Relaxed crystal structures

Ba2ZnMoO6 (R-3m), relaxed in r2SCAN+U:
{"group": "R-3m", "cell": {"a": 5.805, "c": 28.445}, "sites": [["Ba", "6c", 0, 0, 0.1285], ["Ba", "6c", 0, 0, 0.2816], ["Zn", "6c", 0, 0, 0.4035], ["Mo", "3a", 0, 0, 0], ["Mo", "3b", 0, 0, 0.5], ["O", "18h", 0.1545, 0.8455, 0.4602], ["O", "18h", 0.1774, 0.8226, 0.6278]]}
